Relaxed point defects in AlN (P63mc)

Each is one defect in a periodic cell, named by the atoms that it adds and removes. Nearby atoms may have rearranged, and its site needn't be the most stable one. Unless it was free, the lattice is the bulk crystal's, which may come from another functional.

Co in place of one Al atom (Al31CoN32, charge +2, atomic moments summing to 1.8 μB), loosely relaxed in r2SCAN:
64
Lattice="-1.5534 8.0718 -4.9788 -1.5534 8.0718 4.9788 7.7671 2.6906 -4.9788" pbc="T T T"
N 4.666 9.862 -8.053
Al 6.219 8.964 -7.457
Al 4.611 11.639 -7.481
N 4.645 6.285 -5.576
N 3.106 8.969 -5.567
N 6.216 8.966 -5.56
N 1.561 11.654 -5.573
N 4.672 11.667 -5.594
N 3.105 14.355 -5.565
N 4.666 17.037 -5.568
N -0.015 8.956 -5.543
Al 4.627 4.525 -4.965
Al 3.096 7.179 -4.974
Al 6.146 7.195 -4.958
Al 1.591 9.884 -4.963
Al 4.661 9.872 -4.987
Al 3.113 12.566 -4.988
Al 4.655 15.237 -4.979
N -1.539 9.86 -3.164
N 1.543 4.474 -3.069
N 4.652 4.492 -3.084
N 0.003 7.165 -3.073
N 3.102 7.178 -3.075
N 6.206 7.178 -3.076
N 1.568 9.868 -3.084
N 4.666 9.882 -3.072
N 0.007 12.555 -3.08
N 3.111 12.558 -3.081
N 1.551 15.249 -3.083
N 4.666 15.243 -3.069
Al 3.104 3.581 -2.493
Al 1.559 6.271 -2.487
Al 4.648 6.283 -2.479
Al 0.055 8.943 -2.507
Al 3.118 8.97 -2.49
Al 6.217 8.979 -2.489
Al -1.554 11.716 -2.493
Al 1.564 11.657 -2.487
Al 4.667 11.678 -2.546
Al 0.005 14.359 -2.488
Al 3.098 14.354 -2.496
Al 1.55 17.033 -2.488
N 1.544 6.268 -0.587
N -0.001 8.973 -0.615
N 3.116 8.984 -0.591
N -1.552 11.648 -0.608
N 1.568 11.66 -0.589
N 4.7 11.705 -0.572
N 0.002 14.341 -0.588
N -0.037 3.555 -0.546
Co 0.023 1.797 -0.025
Al 1.604 4.491 0.021
Al -0.002 7.177 -0.002
Al 3.109 7.176 0.005
Al 4.678 9.827 0.028
Al -1.547 9.862 -0.013
Al 1.556 9.869 -0.005
Al 0.005 12.548 -0.005
Al -1.546 15.192 0.027
N 0.001 7.183 1.907
N -1.547 9.866 1.887
N 1.551 9.863 1.902
Al 0.001 8.973 2.449
Al -1.56 11.647 2.445

Co in place of one Al atom (Al31CoN32, charge -2, atomic moments summing to 1.9 μB), relaxed in r2SCAN:
64
Lattice="-1.5534 8.0718 -4.9788 -1.5534 8.0718 4.9788 7.7671 2.6906 -4.9788" pbc="T T T"
N 4.656 9.865 -8.058
Al 3.107 8.975 -7.464
Al 6.213 8.974 -7.465
Al 4.671 11.669 -7.473
N 4.649 6.286 -5.571
N 0.161 8.876 -5.64
N 3.132 8.971 -5.569
N 6.202 8.99 -5.572
N 1.553 11.66 -5.575
N 4.631 11.654 -5.55
N 3.106 14.352 -5.575
N 4.661 17.043 -5.575
Al 4.678 4.481 -4.984
Al 0.006 7.181 -4.983
Al 3.102 7.179 -4.985
Al 6.226 7.164 -4.985
Al 1.549 9.859 -4.982
Al 4.662 9.874 -4.977
Al 3.095 12.557 -4.983
Al 4.655 15.258 -4.984
N 1.562 4.486 -3.09
N 4.652 4.487 -3.077
N 0.009 7.166 -3.074
N 3.108 7.176 -3.083
N 6.207 7.183 -3.077
N 1.566 9.865 -3.073
N 4.663 9.86 -3.088
N 0 12.56 -3.079
N 3.09 12.57 -3.095
N 1.55 15.25 -3.075
N 4.64 15.257 -3.097
N -1.554 9.866 -2.841
Al -0.007 3.591 -2.481
Al 3.105 3.587 -2.493
Al 1.557 6.27 -2.483
Al 4.667 6.275 -2.496
Al -0.011 8.975 -2.491
Al 3.115 8.972 -2.484
Al 6.215 8.973 -2.494
Al -1.557 11.645 -2.497
Al 1.55 11.66 -2.485
Al 4.658 11.667 -2.478
Al -0.004 14.347 -2.487
Al 3.106 14.352 -2.486
N -0.012 3.754 -0.656
N 4.519 11.592 -0.651
N 1.576 6.287 -0.59
N 3.113 8.947 -0.59
N 0.029 8.954 -0.57
N -1.562 11.689 -0.572
N 1.532 11.66 -0.592
N 0.011 14.33 -0.59
Al -1.555 9.867 -0.055
Co 0.084 1.753 0.019
Al 1.529 4.465 -0.006
Al 0.006 7.163 -0.01
Al 3.11 7.174 0.003
Al 1.569 9.868 -0.009
Al 4.664 9.895 -0.006
Al -0.005 12.552 0.001
N 0.001 7.159 1.881
N -1.553 9.868 1.869
N 1.567 9.875 1.882
Al 0.006 8.966 2.481

Co in place of one Al atom (Al31CoN32, charge -4), loosely relaxed in r2SCAN:
64
Lattice="-1.5534 8.0718 -4.9788 -1.5534 8.0718 4.9788 7.7671 2.6906 -4.9788" pbc="T T T"
N 4.64 9.844 -8.027
Al 6.211 8.957 -7.451
Al 4.636 11.647 -7.464
Al 3.066 8.983 -7.435
N 0.175 8.875 -5.916
N 4.622 6.3 -5.559
N 6.17 8.977 -5.57
N 1.574 11.67 -5.594
N 3.12 14.346 -5.568
N 4.66 17.034 -5.588
N 3.063 8.993 -5.536
N 4.6 11.632 -5.547
Al 3.056 7.207 -4.969
Al 6.223 7.157 -4.995
Al 4.62 9.862 -4.97
Al 3.091 12.548 -4.974
Al 4.662 15.273 -4.976
Al -0.125 7.375 -4.912
Al 1.327 9.886 -4.911
N 1.57 4.456 -3.089
N 4.643 4.488 -3.088
N 3.12 7.166 -3.062
N 6.206 7.191 -3.089
N 4.695 9.864 -3.088
N 3.097 12.587 -3.089
N 4.631 15.244 -3.091
N 1.541 15.256 -3.055
N 0.036 7.074 -2.985
N 1.665 9.887 -2.979
N 0.012 12.589 -3.04
Al -0.029 8.987 -2.662
N -1.639 9.909 -2.692
Al 3.107 3.562 -2.502
Al 1.579 6.224 -2.45
Al 4.68 6.27 -2.49
Al 3.168 8.97 -2.451
Al 6.239 8.985 -2.501
Al -1.552 11.679 -2.494
Al 1.565 11.67 -2.469
Al 4.684 11.678 -2.478
Al -0.03 14.381 -2.454
Al 3.096 14.359 -2.475
N -0.036 3.709 -0.661
N 4.521 11.615 -0.663
N 1.605 6.229 -0.565
N 0.048 8.941 -0.63
N 3.167 8.936 -0.567
N -1.56 11.727 -0.571
N 1.521 11.696 -0.588
N -0.042 14.382 -0.556
Al -1.555 9.867 -0.185
Al 0.017 7.142 -0.088
Al 1.589 9.868 -0.091
Al 1.517 4.357 0.029
Al 3.114 7.163 0.02
Al 4.726 9.947 0.02
Al -0.02 12.597 0.007
Al 3.124 12.557 -0.015
Co 0.454 1.585 0.35
N 0.002 7.134 1.793
N -1.574 9.878 1.762
N 1.593 9.89 1.789
Al -0.001 8.973 2.29
Al -1.559 11.629 2.499

Co in place of one Al atom (Al31CoN32, charge -3, atomic moments summing to 1.3 μB), loosely relaxed in r2SCAN:
64
Lattice="-1.5534 8.0718 -4.9788 -1.5534 8.0718 4.9788 7.7671 2.6906 -4.9788" pbc="T T T"
N 4.646 9.86 -8.04
Al 6.208 8.972 -7.461
Al 4.639 11.658 -7.463
Al 3.084 8.984 -7.447
N 0.209 8.832 -5.797
N 4.626 6.299 -5.566
N 6.183 8.986 -5.574
N 1.581 11.682 -5.602
N 3.11 14.351 -5.574
N 4.656 17.025 -5.588
N 3.085 8.995 -5.548
N 4.621 11.649 -5.547
Al -0.062 7.248 -4.958
Al 3.068 7.202 -4.979
Al 6.214 7.169 -4.997
Al 4.634 9.872 -4.973
Al 3.098 12.56 -4.978
Al 4.653 15.259 -4.979
Al 1.418 9.904 -4.941
N 1.556 4.472 -3.089
N 4.644 4.493 -3.093
N 3.109 7.172 -3.073
N 6.201 7.189 -3.088
N 4.679 9.867 -3.087
N 0.004 12.579 -3.051
N 3.096 12.58 -3.089
N 1.541 15.258 -3.067
N 4.633 15.254 -3.092
N 0.019 7.133 -3.038
N 1.62 9.873 -3.02
N -1.62 9.902 -2.774
Al -0.031 9.001 -2.591
Al 3.104 3.581 -2.507
Al 1.564 6.249 -2.467
Al 4.667 6.275 -2.496
Al 3.144 8.97 -2.465
Al 6.223 8.978 -2.501
Al -1.556 11.678 -2.485
Al 1.555 11.666 -2.481
Al 4.673 11.675 -2.468
Al -0.018 14.366 -2.472
Al 3.095 14.36 -2.481
N -0.044 3.703 -0.651
N 1.583 6.238 -0.577
N 0.033 8.947 -0.61
N 3.143 8.944 -0.576
N 4.542 11.622 -0.646
N -1.564 11.702 -0.569
N 1.53 11.675 -0.593
N -0.018 14.347 -0.572
Al 0.013 7.15 -0.054
Al -1.551 9.865 -0.104
Al 1.577 9.864 -0.054
Al 1.518 4.368 0.018
Al 3.104 7.166 0.007
Al 4.707 9.934 0.008
Al -0.012 12.569 0.003
Al 3.122 12.557 -0.02
Co 0.409 1.643 0.248
N -0.002 7.143 1.829
N -1.559 9.869 1.825
N 1.576 9.884 1.832
Al 0.006 8.961 2.381
Al -1.566 11.643 2.504

Co in place of one Al atom (Al31CoN32, charge -1, atomic moments summing to 2.7 μB), relaxed in r2SCAN:
64
Lattice="-1.5534 8.0718 -4.9788 -1.5534 8.0718 4.9788 7.7671 2.6906 -4.9788" pbc="T T T"
N 4.661 9.866 -8.061
Al 3.111 8.971 -7.47
Al 6.216 8.973 -7.47
Al 4.666 11.662 -7.464
N 4.661 6.279 -5.569
N 0.1 8.913 -5.607
N 3.127 8.967 -5.573
N 6.21 8.987 -5.574
N 1.554 11.66 -5.571
N 4.647 11.659 -5.556
N 3.108 14.351 -5.574
N 4.662 17.042 -5.571
Al 3.108 7.176 -4.985
Al 6.22 7.184 -4.986
Al 1.558 9.858 -4.986
Al 4.662 9.872 -4.979
Al 3.101 12.557 -4.981
Al 4.658 15.253 -4.981
N 1.562 4.487 -3.087
N 4.658 4.485 -3.081
N 0.005 7.172 -3.081
N 3.11 7.175 -3.085
N 6.213 7.178 -3.08
N 1.56 9.865 -3.08
N 4.664 9.859 -3.087
N 0.001 12.558 -3.083
N 3.098 12.562 -3.088
N 1.555 15.247 -3.079
N 4.651 15.253 -3.088
N -1.551 9.865 -2.939
Al 0 3.591 -2.486
Al 3.108 3.587 -2.492
Al 1.557 6.276 -2.492
Al 4.665 6.276 -2.495
Al 0 8.97 -2.485
Al 3.112 8.969 -2.491
Al 6.216 8.97 -2.492
Al -1.552 11.655 -2.485
Al 1.552 11.657 -2.492
Al 4.659 11.659 -2.486
Al 0.001 14.347 -2.491
Al 3.11 14.349 -2.489
N -0.001 3.699 -0.628
N 1.567 6.29 -0.595
N 0.013 8.963 -0.577
N 3.105 8.953 -0.594
N 4.564 11.606 -0.628
N -1.558 11.674 -0.577
N 1.537 11.656 -0.595
N 0.012 14.336 -0.594
Co 0.001 1.794 0.019
Al 1.548 4.489 -0.008
Al 0.004 7.173 -0.005
Al 3.11 7.174 0
Al -1.554 9.867 -0.019
Al 1.559 9.865 -0.005
Al 4.655 9.87 -0.007
Al 3.103 12.548 -0.007
Al -0.003 12.554 -0.001
Al -1.544 15.249 -0.008
N 0.002 7.165 1.889
N -1.552 9.866 1.89
N 1.564 9.87 1.889
Al 0.006 8.966 2.492

Co in place of one Al atom (Al31CoN32, charge +1, atomic moments summing to 0.9 μB), relaxed in r2SCAN:
64
Lattice="-1.5534 8.0718 -4.9788 -1.5534 8.0718 4.9788 7.7671 2.6906 -4.9788" pbc="T T T"
N 4.664 9.862 -8.056
Al 6.218 8.962 -7.464
Al 4.633 11.647 -7.484
N 4.649 6.287 -5.572
N 3.114 8.972 -5.568
N 6.217 8.966 -5.567
N 1.556 11.657 -5.569
N 4.67 11.665 -5.586
N 3.105 14.352 -5.565
N 4.666 17.039 -5.569
N 0.025 8.951 -5.55
Al 4.634 4.519 -4.962
Al 3.099 7.181 -4.977
Al 6.172 7.186 -4.963
Al 1.583 9.878 -4.965
Al 4.665 9.87 -4.984
Al 3.111 12.562 -4.986
Al 4.658 15.241 -4.986
N 1.545 4.477 -3.074
N 4.652 4.491 -3.076
N 0.002 7.165 -3.079
N 3.103 7.178 -3.077
N 6.204 7.182 -3.076
N -1.551 9.865 -3.141
N 1.563 9.871 -3.079
N 4.663 9.879 -3.074
N 0.006 12.557 -3.077
N 3.114 12.557 -3.079
N 1.553 15.248 -3.082
N 4.664 15.242 -3.08
Al 3.103 3.583 -2.489
Al 1.556 6.273 -2.489
Al 4.653 6.284 -2.48
Al 0.031 8.951 -2.514
Al 3.113 8.971 -2.489
Al 6.216 8.976 -2.49
Al -1.556 11.691 -2.506
Al 1.562 11.661 -2.485
Al 4.667 11.671 -2.513
Al 0.005 14.355 -2.49
Al 3.103 14.354 -2.493
Al 1.553 17.036 -2.49
N -0.031 3.572 -0.568
N 1.548 6.27 -0.59
N -0.003 8.972 -0.614
N 3.113 8.981 -0.59
N -1.551 11.649 -0.609
N 1.562 11.66 -0.587
N 4.666 11.696 -0.567
N 0.004 14.343 -0.59
Co 0.022 1.786 -0.035
Al 1.58 4.485 0.018
Al -0.001 7.176 -0.006
Al 3.108 7.176 0.003
Al 4.676 9.844 0.018
Al -1.549 9.865 -0.005
Al 1.554 9.868 -0.005
Al 0.001 12.552 -0.005
Al -1.547 15.213 0.013
N 0.002 7.178 1.899
N -1.545 9.863 1.899
N 1.552 9.863 1.9
Al 0.007 8.965 2.473
Al -1.56 11.65 2.466

Hg in place of one Al atom (Al31HgN32, charge -1), loosely relaxed in r2SCAN:
64
Lattice="-1.5534 8.0718 -4.9788 -1.5534 8.0718 4.9788 7.7671 2.6906 -4.9788" pbc="T T T"
N 4.66 9.876 -8.065
Al 3.113 8.971 -7.468
Al 6.213 8.98 -7.472
Al 4.637 11.65 -7.411
N 0.262 8.819 -5.691
N 4.663 6.278 -5.569
N 3.153 8.965 -5.576
N 6.204 9.011 -5.582
N 1.547 11.656 -5.573
N 3.105 14.353 -5.584
N 4.662 17.05 -5.573
N 4.619 11.653 -5.517
Al 3.109 7.175 -4.991
Al 6.204 7.216 -4.99
Al 1.595 9.853 -4.989
Al 4.666 9.87 -4.972
Al 3.084 12.567 -4.979
Al 4.641 15.264 -4.979
N 1.575 4.493 -3.095
N 4.66 4.483 -3.081
N 0.011 7.174 -3.08
N 3.112 7.173 -3.094
N 6.216 7.178 -3.082
N 4.664 9.844 -3.096
N 1.561 9.858 -3.08
N -0.009 12.553 -3.086
N 3.077 12.574 -3.101
N 1.552 15.249 -3.077
N 4.63 15.266 -3.101
N -1.551 9.865 -2.689
Al 3.106 3.584 -2.494
Al 1.565 6.275 -2.49
Al 4.665 6.277 -2.503
Al 3.117 8.962 -2.489
Al 6.217 8.974 -2.493
Al 1.544 11.656 -2.494
Al 4.637 11.652 -2.533
Al 0.002 14.345 -2.489
Al 3.105 14.352 -2.488
Al 0.028 8.954 -2.429
Al -1.556 11.686 -2.432
N -0.007 3.875 -0.709
N 4.41 11.524 -0.708
N 1.584 6.301 -0.598
N 3.104 8.933 -0.597
N 1.513 11.649 -0.603
N 0.028 14.313 -0.597
N 0.036 8.949 -0.537
N -1.567 11.699 -0.538
Al 1.556 4.513 -0.012
Al 0.013 7.157 -0.004
Al 3.112 7.173 0.002
Al -1.555 9.867 -0.048
Al 1.576 9.865 -0.004
Al 4.639 9.852 -0.012
Al 3.068 12.546 -0.012
Al 0.001 12.551 0.007
Al -1.52 15.219 -0.011
Hg 0.014 1.788 0.061
N 0.004 7.146 1.876
N -1.554 9.867 1.879
N 1.582 9.879 1.876
Al 0.025 8.956 2.439
Al -1.558 11.685 2.446

Hg in place of one Al atom (Al31HgN32, charge +1, atomic moments summing to 1.5 μB), loosely relaxed in r2SCAN:
64
Lattice="-1.5534 8.0718 -4.9788 -1.5534 8.0718 4.9788 7.7671 2.6906 -4.9788" pbc="T T T"
N 4.663 9.878 -8.063
Al 6.214 8.977 -7.473
Al 4.598 11.635 -7.412
N 0.269 8.813 -5.664
N 4.662 6.28 -5.573
N 3.163 8.964 -5.578
N 6.209 9.004 -5.582
N 1.551 11.651 -5.571
N 3.1 14.356 -5.577
N 4.668 17.048 -5.571
N 4.644 11.667 -5.528
Al 3.106 7.176 -4.991
Al 6.155 7.237 -4.966
Al 1.633 9.859 -4.98
Al 4.672 9.872 -4.975
Al 3.089 12.575 -4.983
Al 4.637 15.254 -4.983
N 1.563 4.489 -3.086
N 4.653 4.489 -3.076
N 0.006 7.171 -3.084
N 3.109 7.175 -3.095
N 6.206 7.181 -3.076
N 1.561 9.863 -3.084
N 4.662 9.857 -3.085
N -0.009 12.549 -3.084
N 3.084 12.57 -3.095
N 1.551 15.25 -3.084
N 4.638 15.262 -3.097
N -1.559 9.87 -2.774
Al 4.627 11.654 -2.56
Al 3.101 3.581 -2.491
Al 1.565 6.279 -2.5
Al 4.653 6.284 -2.49
Al 3.113 8.96 -2.5
Al 6.218 8.979 -2.491
Al 1.547 11.656 -2.495
Al 0.008 14.348 -2.491
Al 3.1 14.356 -2.494
Al 1.561 17.036 -2.491
Al 0.059 8.936 -2.447
Al -1.563 11.727 -2.434
N -0.027 3.861 -0.673
N 4.413 11.547 -0.674
N 1.564 6.298 -0.605
N 0.005 8.967 -0.56
N 3.097 8.953 -0.604
N 1.525 11.647 -0.604
N 0.033 14.304 -0.6
N -1.565 11.671 -0.55
Hg 0.075 1.76 -0.041
Al 1.597 4.524 0.012
Al 0.002 7.166 -0.007
Al 3.111 7.174 0.004
Al 4.652 9.81 0.013
Al -1.556 9.869 0.011
Al 1.564 9.869 -0.007
Al 0.004 12.544 0.003
Al 3.026 12.58 0.014
Al -1.507 15.182 -0.001
N 0.005 7.15 1.877
N -1.547 9.863 1.934
N 1.579 9.875 1.878
Al 0.048 8.942 2.433
Al -1.565 11.693 2.42

Hg in place of one Al atom (Al31HgN32, charge +3), loosely relaxed in r2SCAN:
64
Lattice="-1.5534 8.0718 -4.9788 -1.5534 8.0718 4.9788 7.7671 2.6906 -4.9788" pbc="T T T"
N 4.652 9.888 -8.067
Al 6.208 8.974 -7.466
Al 4.611 11.62 -7.363
N 4.641 6.328 -5.553
N 3.106 8.993 -5.569
N 6.201 9.031 -5.587
N 3.072 14.327 -5.559
N 4.651 16.812 -5.576
N 4.597 11.649 -5.48
N 1.527 11.694 -5.541
Al 3.063 7.23 -4.952
Al 6.188 7.267 -4.999
Al 4.687 9.866 -4.969
Al 3.087 12.597 -4.932
Al 4.633 15.13 -4.931
Al 4.351 4.694 -4.834
Al 1.843 10.061 -4.839
N 1.595 4.534 -3.102
N 4.667 4.474 -3.057
N 6.222 7.14 -3.107
N -0.005 7.192 -3.102
N 3.121 7.198 -3.069
N 4.671 9.838 -3.079
N 1.546 9.871 -3.052
N -0.002 12.575 -3.066
N 1.55 15.264 -3.068
N 4.617 15.263 -3.073
N 3.118 12.552 -3.014
Al 4.745 11.684 -2.75
N -1.551 9.829 -2.606
Al 3.069 3.591 -2.457
Al 1.57 6.302 -2.485
Al 4.669 6.299 -2.46
Al 6.213 8.899 -2.485
Al 1.541 11.691 -2.456
Al 0.004 14.376 -2.486
Al 3.097 14.37 -2.473
Al 1.54 17.043 -2.495
Al 0.051 8.922 -2.384
Al 3.132 8.967 -2.449
Al -1.55 11.732 -2.379
N 5.559 11.175 -1.005
N 0.005 3.928 -0.77
N 1.576 6.352 -0.596
N 3.138 9.021 -0.567
N 1.549 11.669 -0.571
N -0.012 14.391 -0.59
N 0.065 8.959 -0.504
N -1.54 11.701 -0.539
Al -1.541 9.888 -0.138
Al 1.564 4.599 0.009
Al 0.006 7.164 -0.004
Al 3.11 7.203 0.017
Al 4.756 9.677 0.039
Al 1.589 9.885 0.047
Al -0.025 12.588 0.012
Al -1.642 15.036 0.023
Hg -0.014 2.21 0.35
N -1.556 9.971 1.737
N -0.021 7.138 1.896
N 1.527 9.871 1.961
Al -0.088 8.984 2.209
Al -1.549 11.724 2.377
N -0.876 8.471 3.955

Hg in place of one Al atom (Al31HgN32, atomic moments summing to 0.7 μB), loosely relaxed in r2SCAN:
64
Lattice="-1.5534 8.0718 -4.9788 -1.5534 8.0718 4.9788 7.7671 2.6906 -4.9788" pbc="T T T"
N 4.661 9.867 -8.065
Al 6.214 8.973 -7.47
Al 4.601 11.629 -7.426
N 0.266 8.817 -5.659
N 4.663 6.278 -5.567
N 3.156 8.969 -5.577
N 6.205 9.013 -5.58
N 1.553 11.659 -5.572
N 3.106 14.353 -5.58
N 4.662 17.043 -5.573
N 4.643 11.667 -5.536
Al 3.107 7.176 -4.994
Al 6.189 7.227 -4.984
Al 1.614 9.862 -4.985
Al 4.669 9.873 -4.978
Al 3.091 12.572 -4.982
Al 4.642 15.255 -4.983
N 1.564 4.49 -3.096
N 4.65 4.488 -3.079
N 0.007 7.168 -3.082
N 3.108 7.176 -3.097
N 6.207 7.183 -3.08
N 1.563 9.864 -3.082
N 4.662 9.857 -3.093
N -0.001 12.555 -3.089
N 3.09 12.567 -3.097
N 1.558 15.245 -3.078
N 4.643 15.258 -3.099
N -1.558 9.863 -2.754
Al 3.098 3.582 -2.493
Al 1.567 6.275 -2.49
Al 4.655 6.283 -2.498
Al 3.117 8.961 -2.49
Al 6.215 8.98 -2.494
Al 4.631 11.647 -2.519
Al -1.557 11.724 -2.451
Al 1.551 11.659 -2.492
Al 0.008 14.348 -2.491
Al 3.109 14.351 -2.487
Al 1.559 17.035 -2.49
Al 0.058 8.935 -2.449
N -0.004 3.877 -0.672
N 4.41 11.522 -0.665
N 1.581 6.31 -0.6
N 3.096 8.932 -0.599
N 0.01 8.965 -0.559
N 1.513 11.647 -0.602
N -1.566 11.67 -0.561
N 0.027 14.309 -0.599
Hg 0.015 1.791 -0.034
Al 1.574 4.531 -0.009
Al 0.011 7.16 -0.009
Al 3.112 7.173 0.003
Al 4.634 9.824 -0.005
Al -1.556 9.867 0.012
Al 1.574 9.866 -0.009
Al 0 12.547 0
Al 3.048 12.557 -0.002
Al -1.518 15.199 -0.006
N 0.006 7.155 1.878
N -1.552 9.866 1.927
N 1.575 9.873 1.878
Al 0.038 8.949 2.451
Al -1.556 11.695 2.461

Hg in place of one Al atom (Al31HgN32, charge +2, atomic moments summing to 2.2 μB), loosely relaxed in r2SCAN:
64
Lattice="-1.5534 8.0718 -4.9788 -1.5534 8.0718 4.9788 7.7671 2.6906 -4.9788" pbc="T T T"
N 4.663 9.874 -8.061
Al 6.215 8.976 -7.472
Al 4.599 11.624 -7.403
N 0.241 8.831 -5.668
N 4.673 6.272 -5.573
N 3.136 8.957 -5.585
N 6.214 9 -5.581
N 1.555 11.659 -5.573
N 3.105 14.353 -5.577
N 4.663 17.042 -5.573
N 4.647 11.66 -5.525
Al 4.579 4.506 -4.962
Al 3.114 7.172 -4.987
Al 6.156 7.236 -4.962
Al 1.641 9.89 -4.963
Al 4.666 9.861 -4.981
Al 3.095 12.577 -4.982
Al 4.639 15.249 -4.981
N 1.571 4.496 -3.094
N 4.666 4.484 -3.078
N 0.004 7.178 -3.081
N 3.114 7.172 -3.095
N 6.217 7.172 -3.078
N 4.66 9.846 -3.095
N 1.554 9.863 -3.08
N -0.005 12.551 -3.082
N 3.085 12.565 -3.092
N 1.557 15.246 -3.088
N 4.642 15.263 -3.092
N -1.549 9.864 -2.776
Al 4.628 11.642 -2.585
Al 3.107 3.589 -2.495
Al 1.569 6.283 -2.503
Al 4.657 6.281 -2.492
Al 3.112 8.955 -2.504
Al 6.214 8.97 -2.495
Al 1.548 11.657 -2.493
Al 0.014 14.352 -2.5
Al 3.104 14.353 -2.496
Al 1.56 17.03 -2.5
Al 0.067 8.932 -2.427
Al -1.553 11.732 -2.424
N 0.006 3.868 -0.691
N 4.421 11.516 -0.692
N 1.56 6.305 -0.607
N 3.088 8.953 -0.608
N 1.528 11.646 -0.602
N 0.026 14.333 -0.606
N 0.004 8.968 -0.546
N -1.559 11.673 -0.546
Hg -0.01 1.801 0.005
Al 1.62 4.541 0.018
Al 0.001 7.168 0
Al 3.115 7.172 0.003
Al 4.646 9.782 0.018
Al -1.558 9.869 0.01
Al 1.562 9.87 0
Al 0.007 12.556 -0.002
Al -1.53 15.16 0.016
N 0.003 7.153 1.889
N -1.554 9.867 1.936
N 1.576 9.876 1.889
Al 0.032 8.951 2.391
Al -1.554 11.698 2.394

Cr in place of one Al atom (Al31CrN32, charge +1, atomic moments summing to 1.8 μB), loosely relaxed in r2SCAN:
64
Lattice="-1.5534 8.0718 -4.9788 -1.5534 8.0718 4.9788 7.7671 2.6906 -4.9788" pbc="T T T"
N 4.661 9.861 -8.056
Al 6.217 8.965 -7.466
Al 4.639 11.646 -7.47
N 4.658 6.282 -5.57
N -0.001 8.972 -5.565
N 3.106 8.97 -5.569
N 6.218 8.965 -5.569
N 1.559 11.663 -5.569
N 4.668 11.661 -5.576
N 3.107 14.351 -5.567
N 4.661 17.036 -5.57
Al 4.635 4.506 -4.966
Al 3.103 7.179 -4.976
Al 6.186 7.188 -4.966
Al 1.581 9.886 -4.966
Al 4.663 9.866 -4.984
Al 3.113 12.562 -4.983
Al 4.659 15.241 -4.983
N 1.554 4.484 -3.081
N 4.658 4.486 -3.078
N 0.001 7.172 -3.079
N 3.108 7.176 -3.078
N 6.212 7.177 -3.079
N -1.552 9.866 -3.108
N 1.558 9.869 -3.078
N 4.662 9.868 -3.081
N 0.005 12.559 -3.077
N 3.111 12.556 -3.079
N 1.556 15.247 -3.081
N 4.663 15.245 -3.079
Al 3.106 3.587 -2.49
Al 1.559 6.277 -2.49
Al 4.658 6.281 -2.484
Al 0.026 8.955 -2.49
Al 3.112 8.967 -2.49
Al 6.215 8.971 -2.491
Al -1.551 11.687 -2.492
Al 1.559 11.661 -2.486
Al 4.659 11.657 -2.524
Al 0.005 14.356 -2.49
Al 3.107 14.351 -2.493
Al 1.552 17.035 -2.49
N 0.003 3.583 -0.588
N 1.551 6.277 -0.591
N -0.001 8.971 -0.596
N 3.108 8.974 -0.591
N -1.55 11.654 -0.598
N 1.559 11.66 -0.589
N 4.665 11.661 -0.587
N 0 14.354 -0.59
Cr 0 1.794 -0.029
Al 1.584 4.499 0.014
Al 0 7.175 -0.002
Al 3.107 7.176 0.001
Al 4.664 9.834 0.013
Al -1.551 9.865 -0.003
Al 1.554 9.868 -0.002
Al 0.002 12.557 -0.006
Al -1.557 15.215 0.012
N 0.001 7.177 1.901
N -1.552 9.866 1.905
N 1.553 9.866 1.901
Al 0.005 8.967 2.456
Al -1.551 11.663 2.453

Cr in place of one Al atom (Al31CrN32, charge -1, atomic moments summing to 3.2 μB), relaxed in r2SCAN:
64
Lattice="-1.5534 8.0718 -4.9788 -1.5534 8.0718 4.9788 7.7671 2.6906 -4.9788" pbc="T T T"
N 4.66 9.866 -8.058
Al 3.111 8.971 -7.466
Al 6.214 8.974 -7.467
Al 4.661 11.661 -7.465
N 4.656 6.282 -5.571
N 0.156 8.878 -5.619
N 3.134 8.972 -5.571
N 6.205 8.994 -5.574
N 1.558 11.661 -5.574
N 4.654 11.665 -5.554
N 3.107 14.351 -5.576
N 4.663 17.037 -5.574
Al 3.103 7.178 -4.988
Al 6.21 7.191 -4.983
Al 1.564 9.862 -4.981
Al 4.664 9.874 -4.981
Al 3.1 12.561 -4.986
Al 4.654 15.252 -4.986
N 1.562 4.488 -3.091
N 4.655 4.486 -3.077
N 0.007 7.168 -3.074
N 3.11 7.174 -3.088
N 6.211 7.181 -3.077
N 1.564 9.864 -3.074
N 4.663 9.858 -3.091
N 0.001 12.559 -3.079
N 3.094 12.565 -3.095
N 1.554 15.248 -3.076
N 4.647 15.255 -3.095
N -1.549 9.865 -2.962
Al -0.002 3.616 -2.488
Al 3.106 3.585 -2.493
Al 1.561 6.275 -2.488
Al 4.663 6.278 -2.496
Al 0.005 8.967 -2.481
Al 3.115 8.965 -2.488
Al 6.217 8.973 -2.493
Al 4.636 11.648 -2.487
Al -1.553 11.66 -2.485
Al 1.55 11.658 -2.488
Al 0.001 14.347 -2.488
Al 3.108 14.35 -2.489
N -0.006 3.761 -0.639
N 1.574 6.294 -0.593
N 3.105 8.945 -0.593
N 0.008 8.965 -0.573
N 4.512 11.58 -0.639
N -1.561 11.664 -0.574
N 1.529 11.655 -0.595
N 0.012 14.326 -0.592
Cr 0.014 1.795 -0.005
Al 1.552 4.491 -0.005
Al 0.006 7.167 -0.01
Al 3.111 7.174 0.002
Al -1.552 9.866 0.008
Al 1.565 9.866 -0.009
Al 4.655 9.866 -0.005
Al -0.004 12.55 -0.002
Al 3.095 12.552 -0.005
Al -1.543 15.239 -0.002
N 0.004 7.162 1.883
N -1.552 9.866 1.934
N 1.567 9.87 1.883
Al 0.028 8.953 2.487
